Relaxed point defects in ZnGeAs2 (I-42d)

Each is one defect in a periodic cell, named by the atoms that it adds and removes. Nearby atoms may have rearranged, and its site needn't be the most stable one. Unless it was free, the lattice is the bulk crystal's, which may come from another functional.

As in place of one Zn atom (As25Ge12Zn11, charge +3), relaxed in r2SCAN:
48
Lattice="2.8356 -8.5069 -5.6018 2.8356 8.5069 -5.6018 8.5069 -2.8356 5.6018" pbc="T T T"
As 5.676 -0.006 -11.191
Zn 5.758 -2.859 -8.378
Ge 8.511 -0.072 -8.365
Zn 5.581 2.875 -8.371
As 4.242 -4.234 -7.014
As 7.07 -1.425 -6.952
As 4.256 1.413 -6.979
Ge 5.703 -5.637 -5.688
Zn 8.489 -2.874 -5.587
Ge 5.652 0.001 -5.579
Zn 8.488 2.817 -5.621
Zn 2.846 2.853 -5.615
Ge 11.29 0.013 -5.531
Ge 5.713 5.646 -5.542
As 4.273 -7.03 -4.162
As 7.045 -4.278 -4.175
As 4.229 -1.43 -4.193
As 9.885 -1.436 -4.189
As 7.085 1.414 -4.21
As 4.261 4.24 -4.202
As 12.728 -4.303 -4.149
Zn 8.509 -5.657 -2.81
Ge 5.658 -2.82 -2.807
Ge 11.32 -2.774 -2.777
Zn 8.471 -0.002 -2.809
Zn 2.869 0.085 -2.842
Ge 5.682 2.824 -2.823
Ge 11.261 2.829 -2.843
Zn 8.494 5.578 -2.824
As 9.896 -9.908 -1.428
As 7.103 -7.104 -1.424
As 9.927 -4.256 -1.419
As 4.242 -4.235 -1.42
As 1.465 -1.428 -1.444
As 7.078 -1.421 -1.401
As 4.281 1.417 -1.402
As 9.923 1.393 -1.423
As 7.064 4.238 -1.395
Ge 8.498 2.803 -0.079
Zn 11.335 -5.652 -0.015
Ge 8.515 -2.821 -0.038
Zn 5.699 0.013 0.005
As 7.089 -4.247 1.342
As 9.914 -7.054 1.395
As 4.288 -1.403 1.428
As 9.933 -1.411 1.362
As 7.105 1.437 1.421
Ge 8.577 0.016 2.752

Zn in place of one As atom (As23Ge12Zn13, charge +1), loosely relaxed in r2SCAN:
48
Lattice="2.8356 -8.5069 -5.6018 2.8356 8.5069 -5.6018 8.5069 -2.8356 5.6018" pbc="T T T"
Zn 5.737 -2.787 -8.449
Ge 8.403 -0.081 -8.283
Zn 5.497 2.944 -8.25
As 4.253 -4.154 -7.111
As 4.276 1.335 -6.971
As 7.104 -1.532 -6.885
Ge 5.55 -5.623 -5.715
Ge 5.707 -0.051 -5.556
Ge 11.325 -0.011 -5.572
Zn 2.867 2.842 -5.595
Zn 8.544 -2.939 -5.52
Zn 4.41 -7.085 -4.191
As 7.023 -4.328 -4.205
As 12.763 -4.237 -4.197
As 4.241 -1.422 -4.187
As 9.923 -1.437 -4.173
As 7.108 1.417 -4.194
As 4.288 4.258 -4.213
Zn 8.471 -5.708 -2.812
Ge 11.326 -2.852 -2.796
Ge 5.683 -2.838 -2.829
Zn 2.869 0.049 -2.821
Zn 8.506 0.003 -2.788
Ge 5.693 2.843 -2.808
As 9.931 -9.822 -1.445
As 7.087 -7.154 -1.404
As 4.297 -4.258 -1.405
As 9.881 -4.255 -1.419
As 1.486 -1.398 -1.396
As 7.062 -1.406 -1.395
As 9.97 1.415 -1.416
As 4.242 1.475 -1.413
As 7.125 4.255 -1.405
Zn 11.14 5.557 -0.202
Zn 11.357 -5.635 -0.051
Zn 5.708 -5.705 -0.005
Ge 2.868 -2.835 0.018
Ge 8.502 -2.809 -0.019
Zn 5.634 0.033 -0.017
Ge 8.537 2.825 -0.032
As 9.951 -7.076 1.352
As 7.106 -4.239 1.387
As 4.228 -1.366 1.431
As 9.926 -1.405 1.387
As 7.087 1.443 1.357
Ge 8.529 0.069 2.741
Ge 8.532 -5.642 2.808
Zn 5.691 -2.824 2.798

Zn in place of one As atom (As23Ge12Zn13, charge -1), relaxed in r2SCAN:
48
Lattice="2.8356 -8.5069 -5.6018 2.8356 8.5069 -5.6018 8.5069 -2.8356 5.6018" pbc="T T T"
Zn 5.708 -2.787 -8.444
Zn 5.51 2.774 -8.398
Ge 8.433 0.084 -8.347
As 4.303 -4.203 -7.056
As 7.135 -1.462 -6.965
As 4.239 1.331 -6.957
Ge 5.633 -5.669 -5.594
Zn 2.887 -2.822 -5.634
Zn 8.56 -2.847 -5.569
Ge 5.708 -0.057 -5.581
Zn 2.841 2.837 -5.59
Zn 14.035 -2.708 -5.538
Zn 4.283 -7.144 -4.273
As 7.123 -4.254 -4.223
As 12.735 -4.262 -4.236
As 4.257 -1.421 -4.165
As 9.972 -1.417 -4.191
As 7.112 1.413 -4.216
As 4.278 4.258 -4.223
Zn 8.476 -5.698 -2.798
Ge 5.702 -2.87 -2.831
Ge 11.334 -2.882 -2.803
Zn 2.847 0.021 -2.759
Zn 8.523 -0.005 -2.808
Ge 5.692 2.834 -2.829
As 9.892 -9.895 -1.479
As 4.261 -4.32 -1.473
As 7.133 -7.149 -1.36
As 9.904 -4.267 -1.396
As 7.079 -1.426 -1.401
As 9.943 1.426 -1.408
As 4.269 1.484 -1.406
As 7.11 4.252 -1.421
As 1.386 -1.348 -1.317
Ge 8.557 -8.503 0.01
Zn 5.709 -5.693 -0.029
Ge 2.841 -2.843 -0.034
Ge 8.512 -2.824 -0.005
Zn 5.627 -0.009 -0.017
Ge 8.49 2.818 -0.011
As 9.958 -7.053 1.399
As 7.086 -4.241 1.381
As 4.181 -1.389 1.39
As 9.925 -1.408 1.412
As 7.065 1.402 1.38
Zn 5.639 -2.815 2.741
Ge 8.525 -5.62 2.822
Ge 8.518 0.046 2.79

Zn in place of one As atom (As23Ge12Zn13, charge -3), loosely relaxed in r2SCAN:
48
Lattice="2.8356 -8.5069 -5.6018 2.8356 8.5069 -5.6018 8.5069 -2.8356 5.6018" pbc="T T T"
Zn 5.632 0.173 -11.028
Zn 5.722 -2.841 -8.444
As 4.301 -4.229 -7.041
As 7.146 -1.465 -7.008
As 4.26 1.373 -6.995
Ge 5.62 -5.706 -5.582
Zn 2.868 -2.859 -5.6
Zn 8.565 -2.84 -5.594
Ge 5.712 -0.049 -5.628
Zn 2.861 2.822 -5.6
As 7.136 -4.256 -4.259
As 7.16 1.391 -4.259
Zn 4.339 -7.062 -4.179
As 12.761 -4.272 -4.228
As 4.266 -1.422 -4.179
As 9.994 -1.428 -4.213
As 4.316 4.25 -4.244
Zn 2.777 -5.802 -2.99
Ge 5.621 -8.511 -2.903
Ge 5.736 2.803 -2.858
Zn 8.468 -5.71 -2.81
Ge 5.682 -2.925 -2.842
Ge 11.355 -2.884 -2.798
Zn 8.537 -0.037 -2.813
Zn 2.849 0.002 -2.728
As 4.189 -4.37 -1.524
As 9.953 -9.957 -1.43
As 7.076 -7.19 -1.449
As 9.912 -4.286 -1.402
As 7.071 -1.46 -1.418
As 9.95 1.418 -1.415
As 4.294 1.491 -1.419
As 7.136 4.227 -1.422
As 1.362 -1.294 -1.263
Ge 8.556 -8.487 -0.05
Zn 5.702 -5.693 -0.124
Ge 2.905 -2.803 -0.049
Ge 8.51 -2.845 -0.011
Zn 5.619 -0.04 -0.005
Ge 8.505 2.794 0.004
As 7.093 -4.297 1.339
As 9.906 -7.072 1.407
As 9.933 -1.424 1.406
As 7.071 1.374 1.389
As 4.284 -1.475 1.455
Ge 8.56 -5.62 2.803
Zn 5.739 -2.878 2.769
Ge 8.518 0.005 2.805

Zn in place of one As atom (As23Ge12Zn13, charge -2, atomic moments summing to 0.5 μB), relaxed in r2SCAN:
48
Lattice="2.8356 -8.5069 -5.6018 2.8356 8.5069 -5.6018 8.5069 -2.8356 5.6018" pbc="T T T"
Zn 5.72 -2.814 -8.452
Zn 5.591 2.685 -8.527
As 4.313 -4.222 -7.055
As 7.151 -1.465 -6.998
As 4.252 1.353 -6.979
Ge 5.636 -5.698 -5.599
Zn 2.882 -2.859 -5.615
Zn 8.564 -2.848 -5.588
Ge 5.716 -0.055 -5.618
Zn 2.853 2.823 -5.597
Zn 14.097 -2.692 -5.492
Zn 4.319 -7.105 -4.234
As 7.135 -4.263 -4.247
As 12.753 -4.269 -4.238
As 4.276 -1.431 -4.185
As 9.986 -1.431 -4.203
As 7.14 1.4 -4.247
As 4.301 4.244 -4.234
Ge 5.626 -8.48 -2.849
Zn 8.479 -5.711 -2.809
Ge 5.703 -2.9 -2.84
Ge 11.352 -2.889 -2.8
Zn 2.858 -0.005 -2.755
Zn 8.533 -0.023 -2.82
Ge 5.719 2.809 -2.846
As 9.924 -9.92 -1.454
As 4.228 -4.346 -1.51
As 7.112 -7.181 -1.412
As 9.918 -4.287 -1.399
As 7.088 -1.449 -1.414
As 9.952 1.415 -1.416
As 4.288 1.472 -1.419
As 7.128 4.231 -1.424
As 1.386 -1.348 -1.304
Zn 5.71 -5.694 -0.09
Ge 8.558 -8.497 -0.013
Ge 2.882 -2.844 -0.042
Ge 8.521 -2.842 -0.01
Zn 5.634 -0.036 -0.015
Ge 8.505 2.802 -0.009
As 9.948 -7.08 1.414
As 7.099 -4.278 1.359
As 4.251 -1.454 1.413
As 9.936 -1.424 1.409
As 7.077 1.383 1.38
Ge 8.549 -5.636 2.805
Zn 5.699 -2.859 2.756
Ge 8.526 0.021 2.794

Zn in place of one Ge atom (As24Ge11Zn13, charge -2), relaxed in r2SCAN:
48
Lattice="2.8356 -8.5069 -5.6018 2.8356 8.5069 -5.6018 8.5069 -2.8356 5.6018" pbc="T T T"
Zn 5.657 -0.006 -11.161
Zn 5.741 -2.831 -8.389
Ge 8.496 -0.061 -8.399
Zn 5.607 2.822 -8.389
As 4.262 -4.255 -6.998
As 7.081 -1.392 -6.996
As 4.247 1.388 -6.994
Zn 8.472 -2.819 -5.652
Ge 5.679 -5.683 -5.605
Zn 2.856 -2.81 -5.572
Zn 5.67 0 -5.618
Ge 11.316 0.003 -5.603
Zn 2.869 2.816 -5.643
Ge 5.683 5.646 -5.603
Zn 8.496 2.796 -5.542
As 4.264 -7.089 -4.18
As 12.74 -4.252 -4.153
As 7.071 -4.24 -4.199
As 4.281 -1.413 -4.216
As 9.882 -1.413 -4.218
As 7.061 1.394 -4.203
As 4.27 4.228 -4.203
Zn 8.501 -5.66 -2.805
Ge 5.607 -2.84 -2.817
Ge 11.331 -2.769 -2.798
Zn 2.846 -0.072 -2.814
Zn 8.5 0.054 -2.812
Ge 5.728 2.821 -2.822
As 9.924 -9.917 -1.388
As 7.077 -7.101 -1.415
As 4.255 -4.294 -1.386
As 9.933 -4.239 -1.408
As 1.406 -1.428 -1.365
As 7.098 -1.446 -1.428
As 4.252 1.423 -1.427
As 9.931 1.43 -1.373
As 7.09 4.255 -1.381
Ge 8.517 -2.831 -0.005
Zn 5.684 -0.006 -0.041
Ge 8.517 2.856 0.003
As 9.909 -7.079 1.38
As 7.102 -4.251 1.4
As 4.272 -1.417 1.377
As 9.938 -1.418 1.409
As 7.092 1.417 1.391
Ge 8.509 -5.672 2.803
Zn 5.674 -2.835 2.799
Ge 8.515 0 2.797

Zn in place of one Ge atom (As24Ge11Zn13, charge -1, atomic moments summing to 0.6 μB), relaxed in r2SCAN:
48
Lattice="2.8356 -8.5069 -5.6018 2.8356 8.5069 -5.6018 8.5069 -2.8356 5.6018" pbc="T T T"
Zn 5.657 -0.005 -11.173
Zn 5.716 -2.838 -8.404
Ge 8.5 -0.05 -8.404
Zn 5.62 2.826 -8.4
As 4.261 -4.254 -7.005
As 7.06 -1.389 -7.026
As 4.27 1.388 -7.012
Ge 5.678 -5.683 -5.604
Zn 2.853 -2.819 -5.573
Zn 8.462 -2.808 -5.638
Zn 5.673 -0.005 -5.569
Ge 11.32 0.002 -5.6
Zn 2.874 2.807 -5.619
Ge 5.686 5.65 -5.597
Zn 8.507 2.803 -5.547
As 4.26 -7.091 -4.195
As 7.072 -4.236 -4.207
As 12.74 -4.246 -4.17
As 4.274 -1.425 -4.219
As 9.882 -1.408 -4.221
As 7.069 1.415 -4.208
As 4.278 4.224 -4.203
Zn 8.499 -5.658 -2.806
Ge 5.609 -2.844 -2.806
Ge 11.329 -2.782 -2.789
Zn 2.85 -0.069 -2.809
Zn 8.494 0.046 -2.807
Ge 5.726 2.824 -2.8
Ge 11.344 2.831 -2.786
As 9.924 -9.916 -1.394
As 7.081 -7.098 -1.418
As 4.253 -4.294 -1.388
As 9.926 -4.243 -1.407
As 1.413 -1.428 -1.369
As 7.095 -1.445 -1.429
As 4.253 1.421 -1.427
As 9.928 1.415 -1.379
As 7.094 4.271 -1.382
Ge 8.514 -2.831 0.001
Zn 5.682 -0.006 -0.038
Ge 8.512 2.851 0.013
As 9.907 -7.075 1.38
As 7.104 -4.253 1.399
As 4.278 -1.419 1.376
As 9.941 -1.423 1.408
As 7.086 1.415 1.39
Zn 5.679 -2.832 2.798
Ge 8.513 0.001 2.799

Ge in place of one Zn atom (As24Ge13Zn11, charge +2), relaxed in r2SCAN:
48
Lattice="2.8356 -8.5069 -5.6018 2.8356 8.5069 -5.6018 8.5069 -2.8356 5.6018" pbc="T T T"
Zn 5.726 -2.847 -8.383
Ge 8.508 -0.051 -8.383
Zn 5.604 2.861 -8.381
As 4.246 -4.246 -7.008
As 7.078 -1.422 -6.967
As 4.253 1.412 -6.984
Ge 5.688 -5.654 -5.657
Zn 8.491 -2.866 -5.586
Ge 5.661 0.002 -5.589
Ge 11.311 0.009 -5.559
Zn 2.842 2.847 -5.608
Ge 5.691 5.655 -5.561
Ge 2.835 8.503 -5.6
As 4.253 -7.06 -4.179
As 7.056 -4.272 -4.182
As 12.751 -4.273 -4.175
As 4.241 -1.422 -4.197
As 9.899 -1.427 -4.197
As 7.084 1.421 -4.209
As 4.255 4.247 -4.197
Zn 8.511 -5.664 -2.81
Ge 5.66 -2.827 -2.806
Ge 11.329 -2.789 -2.791
Zn 8.481 0.002 -2.811
Zn 2.861 0.055 -2.826
Ge 5.676 2.827 -2.816
Ge 11.282 2.835 -2.831
Zn 8.493 5.604 -2.821
As 9.906 -9.919 -1.42
As 7.098 -7.101 -1.42
As 9.931 -4.253 -1.418
As 4.237 -4.238 -1.415
As 1.438 -1.421 -1.425
As 7.084 -1.423 -1.404
As 4.271 1.417 -1.397
As 9.922 1.402 -1.415
As 7.071 4.24 -1.395
Ge 8.504 2.816 -0.054
Zn 5.658 -5.681 -0.022
Zn 11.341 -5.656 -0.01
Ge 8.516 -2.826 -0.031
Zn 5.695 0.007 0.004
As 9.915 -7.061 1.399
As 7.088 -4.247 1.355
As 4.273 -1.41 1.416
As 9.932 -1.417 1.377
As 7.106 1.43 1.413
Ge 8.556 0.007 2.767

Ge in place of one Zn atom (As24Ge13Zn11, charge +1, atomic moments summing to 0.6 μB), relaxed in r2SCAN:
48
Lattice="2.8356 -8.5069 -5.6018 2.8356 8.5069 -5.6018 8.5069 -2.8356 5.6018" pbc="T T T"
Zn 5.728 -2.853 -8.38
Ge 8.513 -0.031 -8.395
Zn 5.627 2.838 -8.395
As 4.248 -4.25 -7.01
As 7.093 -1.413 -6.98
As 4.251 1.409 -6.983
Ge 5.672 -5.665 -5.637
Zn 8.503 -2.851 -5.59
Ge 5.669 -0.002 -5.593
Ge 11.294 0.053 -5.594
Zn 2.835 2.836 -5.594
Zn 8.497 2.826 -5.588
Ge 5.726 5.616 -5.595
As 4.252 -7.088 -4.191
As 7.066 -4.257 -4.199
As 4.246 -1.422 -4.201
As 9.916 -1.411 -4.205
As 7.081 1.416 -4.191
As 4.264 4.247 -4.206
As 12.726 -4.293 -4.135
Zn 8.504 -5.657 -2.81
Ge 5.664 -2.837 -2.806
Ge 11.321 -2.801 -2.786
Zn 2.858 0.036 -2.821
Zn 8.5 0.002 -2.801
Ge 5.672 2.834 -2.808
Ge 11.331 2.826 -2.816
Zn 8.497 5.655 -2.815
As 9.852 -9.826 -1.435
As 7.06 -7.061 -1.415
As 4.279 -4.291 -1.418
As 9.918 -4.242 -1.402
As 1.514 -1.49 -1.424
As 7.085 -1.425 -1.402
As 4.26 1.424 -1.399
As 9.931 1.416 -1.401
As 7.082 4.257 -1.405
Zn 11.341 -5.658 -0.014
Ge 8.497 -2.834 -0.006
Zn 5.676 -0.002 -0.006
Ge 8.496 2.83 -0.037
As 9.922 -7.078 1.39
As 7.091 -4.253 1.403
As 4.258 -1.42 1.394
As 9.913 -1.417 1.4
As 7.084 1.434 1.389
Ge 8.517 0.031 2.764
Ge 8.484 -2.867 5.541

As in place of one Ge atom (As49Ge23Zn24, charge +1), relaxed in r2SCAN:
96
Lattice="-8.5069 -8.5069 -5.6018 8.5069 -8.5069 -5.6018 5.6713 -5.6713 11.2035" pbc="T T T"
As 1.429 -15.601 -9.822
Zn 0.043 -14.172 -8.417
As -1.423 -15.583 -7.024
As -4.247 -12.76 -7.007
As 1.428 -12.748 -7.003
As 0.004 -17.015 -5.605
Zn 2.851 -14.171 -5.625
Ge 5.663 -11.353 -5.613
Ge -5.667 -11.345 -5.601
Ge 0.007 -11.335 -5.602
Zn -2.838 -8.501 -5.594
Zn 2.838 -8.507 -5.596
As 4.274 -18.434 -4.205
As 1.432 -15.592 -4.186
As -1.408 -12.754 -4.204
As 4.254 -12.763 -4.195
As -4.259 -9.931 -4.199
As 1.413 -9.919 -4.199
As 7.081 -9.93 -4.22
As -1.409 -7.086 -4.202
As 4.261 -7.083 -4.194
Zn 2.854 -17.048 -2.79
Ge -0.017 -14.165 -2.784
Ge 5.673 -14.183 -2.801
Zn 8.472 -11.353 -2.811
Zn -2.833 -11.34 -2.797
Zn 2.832 -11.34 -2.801
Ge -5.656 -8.485 -2.812
Ge 0.003 -8.498 -2.795
Ge 5.664 -8.531 -2.812
Zn -2.83 -5.667 -2.805
Zn 2.83 -5.669 -2.796
As 4.257 -21.264 -1.406
As 1.421 -18.433 -1.385
As -1.415 -15.587 -1.387
As 4.251 -15.592 -1.406
As -4.253 -12.759 -1.403
As 1.423 -12.765 -1.402
As 7.086 -12.775 -1.397
As -1.413 -9.919 -1.406
As 4.251 -9.92 -1.397
As 9.937 -9.941 -1.42
As -4.243 -7.094 -1.403
As 1.416 -7.086 -1.395
As -1.412 -4.252 -1.401
Ge 2.846 -19.856 0.006
Zn 0.002 -17.01 0.019
Zn 5.666 -17.019 0.006
Ge 2.843 -14.177 0
Ge 8.504 -14.19 0
Zn 5.663 -11.351 -0.015
Zn 11.355 -11.354 0.028
Zn -0.003 -11.339 0.001
Ge -2.824 -8.508 -0.002
Ge 2.828 -8.505 0
Zn -0.001 -5.665 0.012
Zn 5.663 -5.663 0.023
As 4.249 -18.443 1.412
As 1.433 -15.59 1.404
As 7.089 -15.597 1.403
As -1.418 -12.762 1.397
As 4.255 -12.759 1.405
As 9.919 -12.771 1.397
As 1.425 -9.928 1.4
As 7.082 -9.929 1.419
As -1.42 -7.091 1.401
As 4.24 -7.087 1.397
As 1.428 -4.244 1.41
Ge 2.841 -17.012 2.807
Ge 8.517 -17.011 2.796
Zn 0.001 -14.178 2.802
Zn 5.669 -14.183 2.809
Zn 11.345 -14.184 2.804
Ge 8.537 -11.352 2.818
Ge -2.824 -11.346 2.805
Ge 2.838 -11.342 2.804
Zn -0.001 -8.509 2.802
Zn 5.662 -8.472 2.815
Ge 2.836 -5.666 2.809
As 4.249 -15.599 4.209
As 9.922 -15.598 4.2
As 1.421 -12.756 4.199
As 7.092 -12.752 4.199
As -1.421 -9.925 4.201
As 4.266 -9.934 4.19
As 1.422 -7.087 4.198
Ge 0.006 -11.335 5.591
Ge 5.676 -11.342 5.604
Zn 2.844 -8.509 5.596
Ge 5.666 -5.666 5.612
As 1.418 -9.927 6.994
As 7.083 -9.925 7.003
As 4.259 -7.092 7.001
Ge 5.673 -8.506 8.406
As 7.097 -7.1 9.798
Zn 5.677 -5.678 11.189
